Relaxed structures from a DFT study of atomic H adsorbed on Ru(0001) precovered with 13.8 CH per nm²

They can include metastable forms and reference structures, such as a clean host or a free molecule. Learned potentials proposed many of the starting structures, and made any amorphous part.

A slab (C14H15Ru64), relaxed in rev-vdW-DF2 with the first 32 atoms held:
93
Lattice="10.8425 0 0 -5.4212 9.3898 0 0 0 22.5" pbc="T T F"
Ru 0 1.565 6
Ru 2.711 1.565 6
Ru 5.421 1.565 6
Ru 8.132 1.565 6
Ru -1.355 3.912 6
Ru 1.355 3.912 6
Ru 4.066 3.912 6
Ru 6.777 3.912 6
Ru -2.711 6.26 6
Ru 0 6.26 6
Ru 2.711 6.26 6
Ru 5.421 6.26 6
Ru -4.066 8.607 6
Ru -1.355 8.607 6
Ru 1.355 8.607 6
Ru 4.066 8.607 6
Ru 1.355 0.783 8.138
Ru 4.066 0.783 8.138
Ru 6.777 0.783 8.138
Ru 9.487 0.783 8.138
Ru 0 3.13 8.138
Ru 2.711 3.13 8.138
Ru 5.421 3.13 8.138
Ru 8.132 3.13 8.138
Ru -1.355 5.477 8.138
Ru 1.355 5.477 8.138
Ru 4.066 5.477 8.138
Ru 6.777 5.477 8.138
Ru -2.711 7.825 8.138
Ru 0 7.825 8.138
Ru 2.711 7.825 8.138
Ru 5.421 7.825 8.138
Ru -0.012 1.572 10.249
Ru 8.141 1.563 10.235
Ru 6.767 3.918 10.248
Ru 2.699 6.267 10.249
Ru -1.365 8.613 10.248
Ru 1.362 8.6 10.235
Ru 2.714 1.563 10.253
Ru 5.415 1.568 10.268
Ru -1.354 3.911 10.276
Ru 1.353 3.914 10.267
Ru 4.069 3.91 10.253
Ru -2.716 6.263 10.272
Ru 0.002 6.26 10.276
Ru 5.428 6.265 10.253
Ru -4.067 8.599 10.253
Ru 4.062 8.61 10.25
Ru 9.486 0.778 12.446
Ru 2.714 7.828 12.446
Ru 1.341 0.774 12.518
Ru 4.05 0.771 12.471
Ru 6.813 0.761 12.458
Ru 0 3.122 12.527
Ru 2.722 3.123 12.521
Ru 5.423 3.15 12.471
Ru 8.119 3.114 12.52
Ru -1.357 5.478 12.538
Ru 1.362 5.481 12.527
Ru 4.066 5.493 12.518
Ru 6.773 5.477 12.529
Ru -2.712 7.828 12.529
Ru 0.007 7.844 12.52
Ru 5.415 7.828 12.451
H 5.439 1.555 13.471
C -0.045 1.51 13.764
C 2.734 1.545 13.768
C 8.145 1.505 13.751
C -1.363 3.898 13.785
C 1.361 3.909 13.783
C 4.094 3.902 13.767
C 6.756 3.889 13.774
C -2.719 6.264 13.792
C 0.008 6.273 13.785
C 2.735 6.326 13.764
C 5.402 6.32 13.765
C -4.128 8.594 13.765
C -1.346 8.637 13.774
C 1.414 8.626 13.751
H -0.067 1.514 14.863
H 2.735 1.529 14.867
H 8.159 1.496 14.851
H -1.368 3.892 14.885
H 1.36 3.909 14.883
H 4.109 3.908 14.867
H 6.747 3.894 14.874
H -2.723 6.267 14.891
H 0.011 6.28 14.885
H 2.721 6.343 14.863
H 5.417 6.333 14.865
H -4.132 8.574 14.865
H -1.355 8.642 14.874
H 1.429 8.618 14.851

A slab (C14H15Ru64), relaxed in rev-vdW-DF2 with the first 32 atoms held:
93
Lattice="10.8425 0 0 -5.4212 9.3898 0 0 0 22.5" pbc="T T F"
Ru 0 1.565 6
Ru 2.711 1.565 6
Ru 5.421 1.565 6
Ru 8.132 1.565 6
Ru -1.355 3.912 6
Ru 1.355 3.912 6
Ru 4.066 3.912 6
Ru 6.777 3.912 6
Ru -2.711 6.26 6
Ru 0 6.26 6
Ru 2.711 6.26 6
Ru 5.421 6.26 6
Ru -4.066 8.607 6
Ru -1.355 8.607 6
Ru 1.355 8.607 6
Ru 4.066 8.607 6
Ru 1.355 0.783 8.138
Ru 4.066 0.783 8.138
Ru 6.777 0.783 8.138
Ru 9.487 0.783 8.138
Ru 0 3.13 8.138
Ru 2.711 3.13 8.138
Ru 5.421 3.13 8.138
Ru 8.132 3.13 8.138
Ru -1.355 5.477 8.138
Ru 1.355 5.477 8.138
Ru 4.066 5.477 8.138
Ru 6.777 5.477 8.138
Ru -2.711 7.825 8.138
Ru 0 7.825 8.138
Ru 2.711 7.825 8.138
Ru 5.421 7.825 8.138
Ru 6.776 3.892 10.219
Ru -2.701 6.263 10.25
Ru 5.413 6.26 10.244
Ru -1.351 8.614 10.227
Ru 4.059 8.614 10.225
Ru -0.014 1.566 10.257
Ru 2.723 1.566 10.254
Ru 5.419 1.565 10.27
Ru 8.132 1.565 10.27
Ru -1.36 3.92 10.253
Ru 1.353 3.915 10.271
Ru 4.069 3.916 10.251
Ru -0.008 6.264 10.251
Ru 2.712 6.265 10.25
Ru -4.066 8.618 10.265
Ru 1.353 8.609 10.272
Ru -1.344 5.472 12.449
Ru 4.057 5.471 12.439
Ru 6.779 5.518 12.421
Ru 1.364 0.818 12.468
Ru 4.058 0.766 12.518
Ru 6.784 0.78 12.521
Ru 9.509 0.76 12.519
Ru -0.006 3.133 12.53
Ru 2.723 3.135 12.526
Ru 5.429 3.156 12.516
Ru 8.13 3.155 12.518
Ru 1.357 5.487 12.531
Ru -2.761 7.793 12.501
Ru -0.025 7.815 12.528
Ru 2.741 7.814 12.522
Ru 5.466 7.777 12.458
H -3.909 8.972 13.593
C 0.026 1.546 13.772
C 2.704 1.557 13.77
C 5.422 1.572 13.77
C 8.15 1.569 13.771
C 1.358 3.915 13.784
C -1.371 3.973 13.768
C 4.088 3.976 13.763
C 6.782 4.019 13.75
C -0.055 6.237 13.769
C 2.769 6.237 13.764
C 6.75 6.925 13.817
C 4.156 8.544 13.764
C -1.417 8.556 13.778
C 1.363 8.591 13.772
H 6.781 4.055 14.849
H 0.041 1.548 14.87
H 2.693 1.553 14.868
H 5.411 1.579 14.87
H 8.161 1.576 14.871
H 1.362 3.911 14.883
H -1.354 3.988 14.867
H 4.07 3.993 14.862
H -0.062 6.209 14.868
H 2.78 6.211 14.863
H 6.734 6.919 14.916
H 4.171 8.54 14.864
H -1.42 8.571 14.877
H 1.365 8.582 14.871

A slab (C14H15Ru64), relaxed in rev-vdW-DF2 with the first 32 atoms held:
93
Lattice="10.8425 0 0 -5.4212 9.3898 0 0 0 22.5" pbc="T T F"
Ru 0 1.565 6
Ru 2.711 1.565 6
Ru 5.421 1.565 6
Ru 8.132 1.565 6
Ru -1.355 3.912 6
Ru 1.355 3.912 6
Ru 4.066 3.912 6
Ru 6.777 3.912 6
Ru -2.711 6.26 6
Ru 0 6.26 6
Ru 2.711 6.26 6
Ru 5.421 6.26 6
Ru -4.066 8.607 6
Ru -1.355 8.607 6
Ru 1.355 8.607 6
Ru 4.066 8.607 6
Ru 1.355 0.783 8.138
Ru 4.066 0.783 8.138
Ru 6.777 0.783 8.138
Ru 9.487 0.783 8.138
Ru 0 3.13 8.138
Ru 2.711 3.13 8.138
Ru 5.421 3.13 8.138
Ru 8.132 3.13 8.138
Ru -1.355 5.477 8.138
Ru 1.355 5.477 8.138
Ru 4.066 5.477 8.138
Ru 6.777 5.477 8.138
Ru -2.711 7.825 8.138
Ru 0 7.825 8.138
Ru 2.711 7.825 8.138
Ru 5.421 7.825 8.138
Ru 2.706 1.569 10.248
Ru 1.358 3.92 10.249
Ru -2.711 6.259 10.238
Ru 0.001 6.258 10.229
Ru -1.356 8.609 10.249
Ru 1.34 8.601 10.246
Ru -0.005 1.561 10.271
Ru 5.419 1.568 10.254
Ru 8.132 1.561 10.267
Ru -1.363 3.915 10.252
Ru 4.061 3.916 10.276
Ru 6.778 3.915 10.271
Ru 2.709 6.252 10.253
Ru 5.417 6.265 10.268
Ru -4.072 8.606 10.252
Ru 4.063 8.613 10.269
Ru -1.341 5.493 12.443
Ru 1.343 5.479 12.445
Ru 0.016 7.805 12.389
Ru 1.37 0.774 12.52
Ru 4.066 0.797 12.459
Ru 6.76 0.766 12.522
Ru 9.484 0.779 12.53
Ru 0.001 3.147 12.518
Ru 2.707 3.13 12.526
Ru 5.423 3.126 12.536
Ru 8.137 3.133 12.524
Ru 4.062 5.479 12.536
Ru 6.793 5.481 12.528
Ru -2.698 7.807 12.478
Ru 2.685 7.815 12.525
Ru 5.427 7.824 12.53
H -1.35 8.575 13.463
C 2.743 1.546 13.768
C 5.392 1.531 13.774
C 0.009 1.569 13.777
C 8.118 1.559 13.782
C 4.062 3.912 13.792
C 6.785 3.917 13.79
C -1.334 3.978 13.76
C 1.341 3.973 13.762
C 2.642 6.244 13.768
C -2.619 6.283 13.761
C 5.429 6.253 13.789
C 1.256 8.535 13.753
C -4.022 8.588 13.771
C 4.053 8.593 13.785
H 2.768 1.543 14.867
H 5.37 1.53 14.873
H 0.015 1.572 14.877
H 8.108 1.564 14.882
H 4.06 3.907 14.891
H 6.786 3.915 14.889
H -1.352 3.997 14.859
H 1.359 3.992 14.861
H 2.634 6.218 14.867
H 5.432 6.247 14.889
H -2.638 6.259 14.86
H 1.213 8.527 14.852
H -4.012 8.576 14.871
H 4.053 8.587 14.884
